Relaxed structures: Pm-3m ScF3(100) on P4/nmm BiOCl(001)

2 cells of ScF3(100) on 2 of BiOCl(001), with [01-1] along [110]; the film is strained by −3.4% and −3.4% in the plane and +0.5% along its normal. The learned potential PET-MAD placed the film on the substrate, for up to three pairs of terminations. DFT then relaxed up to 6 Å on each side of the interface, with the rest of the substrate held and the rest of the film rigid, and the same atoms of each slab alone.

The interface (12 Bi, 12 Cl, 30 F, 12 O and 10 Sc atoms), relaxed in r2SCAN+rVV10:
76
Lattice="3.8929 3.8929 0 -3.8929 3.8929 0 0 0 56" pbc="T T F"
Cl -1.947 3.897 7.494
Cl 1.946 3.897 7.494
Bi -0.005 1.946 8.87
Bi -0.005 5.839 8.87
O -0.001 0.004 10.124
O -1.948 1.949 10.123
O 1.945 1.949 10.123
O -0.001 3.897 10.124
Bi -1.948 3.898 11.373
Bi 1.944 3.897 11.373
Cl 0 1.946 12.712
Cl 0 5.839 12.712
Cl -1.946 3.893 14.887
Cl 1.946 3.893 14.887
Bi 0 1.946 16.218
Bi 0 5.839 16.218
O 0 0 17.476
O -1.946 1.947 17.476
O 1.946 1.946 17.476
O 0 3.893 17.476
Bi -1.946 3.893 18.734
Bi 1.946 3.893 18.734
Cl 0 1.946 20.064
Cl 0 5.839 20.064
Cl -1.946 3.893 22.239
Cl 1.946 3.893 22.239
Bi 0.001 1.948 23.552
Bi -0.013 5.859 23.588
O 0.005 0.024 24.82
O 1.926 1.947 24.821
O -1.927 1.965 24.83
O -0.014 3.878 24.828
Bi -1.939 3.893 26.022
Bi 1.934 3.908 26.134
Cl 0.101 5.734 27.291
Cl -0.157 2.151 27.695
F 2.286 3.627 28.611
F -1.261 4.757 29.957
F 1.035 6.402 30.067
Sc -0.968 6.761 30.276
Sc -0.903 2.804 30.35
F -0.44 0.898 30.666
F 0.977 3.227 30.764
F -1.224 2.932 32.285
F -0.875 6.516 32.29
Sc -1.038 2.768 34.302
F 0.909 2.768 34.302
F -1.038 4.715 34.302
F 2.855 4.715 34.302
Sc -1.038 6.661 34.302
F 0.909 6.661 34.302
F -1.038 2.768 36.328
F -1.038 6.661 36.328
Sc -1.038 2.768 38.353
F 0.909 2.768 38.353
F -1.038 4.715 38.353
F 2.855 4.715 38.353
Sc -1.038 6.661 38.353
F 0.909 6.661 38.353
F -1.038 2.768 40.379
F -1.038 6.661 40.379
Sc -1.038 2.768 42.404
F 0.909 2.768 42.404
F -1.038 4.715 42.404
F 2.855 4.715 42.404
Sc -1.038 6.661 42.404
F 0.909 6.661 42.404
F -1.058 2.728 44.442
F -1.011 6.749 44.402
Sc -1.015 6.65 46.318
F -0.582 4.735 46.397
F 0.982 2.295 46.512
F -3.012 3.151 46.638
Sc -1.006 2.755 46.654
F 2.447 4.648 46.667
F -0.897 2.922 48.472

The strained slab of Pm-3m ScF3(100) alone (30 F and 10 Sc atoms), relaxed in r2SCAN+rVV10:
40
Lattice="3.8929 3.8929 0 -3.8929 3.8929 0 0 0 33.6" pbc="T T F"
F -1.002 6.77 6.713
Sc -1.025 6.683 8.546
F 0.874 3.235 8.62
F -1.479 4.688 8.566
F 0.964 6.21 8.631
F -0.563 0.882 8.707
Sc -1.03 2.789 8.826
F -1.045 2.84 10.748
F -1.04 6.661 10.713
Sc -1.04 2.791 12.756
F 0.906 2.791 12.756
F -1.04 4.738 12.756
F 2.853 4.738 12.756
Sc -1.04 6.684 12.756
F 0.906 6.684 12.756
F -1.04 2.791 14.781
F -1.04 6.684 14.781
Sc -1.04 2.791 16.807
F 0.906 2.791 16.807
F -1.04 4.738 16.807
F 2.853 4.738 16.807
Sc -1.04 6.684 16.807
F 0.906 6.684 16.807
F -1.04 2.791 18.832
F -1.04 6.684 18.832
Sc -1.04 2.791 20.858
F 0.906 2.791 20.858
F -1.04 4.738 20.858
F 2.853 4.738 20.858
Sc -1.04 6.684 20.858
F 0.906 6.684 20.858
F -1.06 2.751 22.895
F 2.88 2.879 22.856
Sc -1.018 6.673 24.771
F -0.584 4.758 24.85
F 0.979 2.318 24.966
Sc -1.008 2.778 25.108
F -3.014 3.175 25.091
F 2.445 4.671 25.12
F -0.9 2.946 26.925
